Relaxed surfaces of PTe31Cd15Zn16Al (P1)

Miller indices refer to the conventional cell with roughly a = 12.4 Å, b = 12.4 Å, c = 12.5 Å, alpha = 90.0°, beta = 90.0°, gamma = 90.0°. A slab's termination, or an adsorbate's site, needn't be the most stable one. Unless it was free, the lattice is the bulk crystal's, which may come from another functional.

A (110) slab (2 Al, 30 Cd, 2 P, 62 Te and 32 Zn atoms), relaxed in r2SCAN with the first 64 atoms held:
128
Lattice="12.7014 0 0 -0.0002 17.7757 0 0 0 29.9715" pbc="T T F"
Al 3.032 8.889 11.414
Te 4.711 2.231 11.525
Zn 9.483 0.022 11.619
Te 10.975 2.22 11.637
Zn 3.158 4.411 11.588
Zn 9.5 4.431 11.603
Te 4.594 6.706 11.604
Te 10.987 6.652 11.562
Zn 9.551 8.883 11.619
Te 4.595 11.072 11.619
Te 11.002 11.106 11.569
Zn 3.12 13.344 11.615
Zn 9.536 13.331 11.622
Te 4.619 15.544 11.634
Te 10.964 15.577 11.633
Zn 3.186 0.021 11.655
Cd 6.325 2.214 13.839
Te 1.717 4.434 13.828
Te 8.058 4.442 13.847
Cd 12.664 6.64 13.808
Cd 6.349 6.679 13.849
Te 1.727 8.893 13.778
Te 8.067 8.891 13.829
Cd 12.668 11.134 13.812
Te 8.057 13.335 13.844
Te 1.75 0.006 13.919
Te 8.061 0.003 13.862
Cd 12.695 2.194 13.866
Cd 6.343 11.101 13.877
Te 1.718 13.329 13.868
Cd 6.33 15.565 13.868
Cd 12.693 15.582 13.868
Te 4.588 2.195 16.056
Te 11.029 2.211 16.125
Zn 3.16 4.43 16.07
Zn 9.546 4.427 16.071
Te 4.617 6.66 16.052
Te 10.964 6.69 16.059
Zn 3.222 8.91 16.069
Zn 9.482 8.911 16.081
Te 10.976 11.108 16.056
Zn 3.198 13.326 16.097
Zn 9.509 13.335 16.09
Te 11.015 15.547 16.131
Te 4.585 15.584 16.072
Zn 9.562 17.771 16.063
Te 4.71 11.117 16.164
Zn 3.029 0.002 16.343
Cd 6.348 2.219 18.232
Cd 6.353 15.53 18.233
P 1.746 0.001 18.32
Cd 0.184 1.988 18.301
Te 1.672 4.414 18.267
Te 8.045 4.463 18.277
Cd 6.339 6.702 18.279
Cd 12.689 6.662 18.282
Te 1.713 8.892 18.27
Te 7.96 9.002 18.277
Zn 6.334 11.109 18.28
Cd 12.692 11.121 18.282
Te 7.958 13.221 18.277
Te 1.677 13.365 18.266
Cd 0.18 15.79 18.301
Te 8.058 17.762 18.272
Te 4.69 15.55 6.931
Te 11.011 2.229 6.96
Te 4.593 6.73 6.957
Te 11.12 6.657 7.047
Te 4.588 11.049 6.974
Te 11.151 11.094 7.025
Te 10.992 15.576 6.976
Te 4.873 2.223 7.141
Zn 3.583 13.325 7.743
Zn 3.647 0.004 7.801
Zn 9.873 0.027 7.771
Zn 3.652 4.449 7.784
Zn 9.937 4.46 7.805
Zn 9.998 8.887 7.773
Zn 9.982 13.296 7.784
Zn 3.382 8.884 7.937
Cd 6.25 6.662 9.207
Cd 6.252 11.089 9.218
Zn 6.305 2.232 9.348
Cd 12.599 2.232 9.28
Cd 0.138 6.883 9.318
Cd 0.141 10.885 9.316
Cd 6.245 15.571 9.275
Cd 12.597 15.561 9.285
Te 1.645 4.457 9.44
Te 1.657 0.008 9.484
Te 7.906 0.094 9.485
Te 7.912 4.369 9.469
P 1.697 8.884 9.525
Te 8.004 8.874 9.455
Te 1.626 13.321 9.457
Te 7.983 13.331 9.465
Al 3.007 0 20.28
Te 10.944 2.214 20.426
Te 4.677 11.12 20.364
Te 10.932 15.54 20.419
Te 4.557 2.202 20.458
Zn 3.042 4.467 20.542
Te 4.593 6.653 20.501
Te 10.921 6.687 20.498
Zn 3.148 8.91 20.533
Te 10.938 11.117 20.51
Zn 3.091 13.292 20.507
Zn 9.417 13.327 20.538
Te 4.566 15.582 20.456
Zn 9.454 4.436 20.555
Zn 9.411 8.914 20.558
Zn 9.458 17.77 20.573
Cd 0.382 2.279 22.12
Cd 0.397 15.467 22.088
Cd 6.742 2.188 22.169
Cd 0.42 6.699 22.161
Cd 6.766 6.667 22.19
Cd 0.43 11.11 22.171
Cd 6.77 11.111 22.156
Cd 6.74 15.594 22.175
Te 1.873 17.765 22.657
Te 8.22 0.002 22.899
Te 8.19 4.415 22.863
Te 1.855 4.455 22.889
Te 1.915 8.904 22.855
Te 8.207 8.893 22.899
Te 1.92 13.322 22.863
Te 8.18 13.36 22.863

A (1-10) slab (2 Al, 30 Cd, 2 P, 62 Te and 32 Zn atoms), relaxed in r2SCAN with the first 64 atoms held:
128
Lattice="12.7014 0 0 0.0117 17.7249 0 0 0 30.069" pbc="T T F"
Te 1.724 0.004 11.749
Te 8.078 4.446 11.748
Te 1.739 4.496 11.75
Zn 9.562 6.655 11.74
Al 3.043 6.861 11.746
P 1.764 8.817 11.745
Te 8.075 8.865 11.731
Zn 3.047 10.794 11.747
Zn 9.579 11.074 11.74
Te 8.079 13.275 11.748
Zn 3.234 2.205 11.767
Zn 9.493 2.194 11.768
Te 1.768 13.218 11.75
Zn 3.203 15.482 11.766
Zn 9.5 15.518 11.767
Te 7.983 17.722 11.858
Cd 0.201 8.836 13.732
Te 4.607 6.656 13.929
Te 4.605 11.081 13.94
Cd 0.011 13.271 13.939
Te 4.722 2.111 13.974
Te 10.987 2.218 13.965
Cd 6.355 4.397 13.958
Cd 12.68 4.463 13.991
Te 11.014 6.705 13.963
Cd 6.366 8.905 13.963
Te 11.047 11.011 13.956
Cd 6.342 13.298 13.959
Te 10.993 15.5 13.966
Te 4.729 15.611 13.977
Cd 0.014 17.717 13.978
Zn 6.357 17.719 13.966
Te 7.981 17.722 16.078
Te 1.689 0.008 16.221
Zn 3.209 2.177 16.183
Zn 9.521 2.184 16.192
Te 1.729 4.406 16.186
Te 8.069 4.431 16.192
Zn 3.132 6.659 16.201
Zn 9.548 6.652 16.188
Te 1.69 8.87 16.158
Te 8.063 8.86 16.208
Zn 3.177 11.066 16.175
Zn 9.563 11.065 16.172
Te 1.735 13.309 16.179
Te 8.075 13.29 16.187
Zn 3.175 15.548 16.156
Zn 9.517 15.533 16.177
Cd 6.365 0.041 18.387
Te 11.026 2.143 18.404
Te 4.597 2.202 18.441
Cd 0.003 4.406 18.439
Cd 6.342 4.406 18.422
Te 4.631 6.64 18.401
Te 10.975 6.641 18.434
Cd 0.005 8.855 18.406
Cd 6.356 8.858 18.446
Te 4.635 11.084 18.405
Te 10.981 11.078 18.435
Cd 6.366 13.287 18.423
Cd 12.682 13.328 18.385
Te 11.005 15.575 18.397
Te 4.611 15.532 18.451
Cd 0.203 17.698 18.646
Te 1.626 4.426 7.042
Te 8.011 8.862 7.049
Te 1.629 13.295 7.044
Te 1.645 17.719 7.037
Te 7.988 4.454 7.078
Te 1.581 8.875 7.078
Te 8.03 13.264 7.071
Te 7.992 17.722 7.09
Zn 2.743 2.209 7.837
Zn 2.699 6.668 7.831
Zn 2.756 11.076 7.838
Zn 2.763 15.497 7.84
Zn 9.096 2.222 7.871
Zn 9.141 6.664 7.868
Zn 9.175 11.055 7.878
Zn 9.119 15.495 7.868
Cd 0.057 4.446 9.384
Cd 6.442 4.437 9.429
Cd 6.451 8.909 9.386
Cd 0.112 13.285 9.43
Cd 6.447 13.261 9.405
Cd 0.111 17.713 9.397
Cd 6.452 17.713 9.447
Te 4.685 2.223 9.563
Te 11.034 2.204 9.605
Te 4.638 6.675 9.608
Te 11.086 6.7 9.585
Cd 0.327 8.843 9.639
Te 11.122 11.019 9.596
Te 4.657 11.066 9.603
Te 4.698 15.494 9.575
Te 11.044 15.51 9.609
Te 8.099 0.004 20.611
Te 1.774 4.36 20.643
Te 8.104 4.39 20.639
Te 1.74 8.861 20.629
Te 1.753 13.342 20.634
Te 8.127 13.327 20.637
P 1.803 17.694 20.61
Zn 3.087 1.943 20.72
Zn 9.656 2.194 20.704
Zn 3.229 6.616 20.69
Zn 9.55 6.633 20.733
Te 8.023 8.861 20.725
Zn 3.276 11.053 20.694
Zn 9.56 11.07 20.73
Zn 9.652 15.543 20.709
Al 3.046 15.718 20.65
Zn 5.915 8.853 22.216
Cd 5.899 13.253 22.24
Cd 12.574 17.699 22.173
Cd 5.916 0.072 22.275
Cd 5.887 4.418 22.282
Cd 12.277 4.42 22.306
Cd 12.264 8.842 22.318
Cd 12.243 13.328 22.331
Te 4.595 6.768 22.93
Te 4.426 15.52 22.886
Te 10.956 2.11 22.969
Te 4.407 2.22 23.018
Te 10.813 6.629 23.035
Te 4.594 10.949 22.957
Te 10.836 11.083 23.026
Te 10.916 15.614 22.998
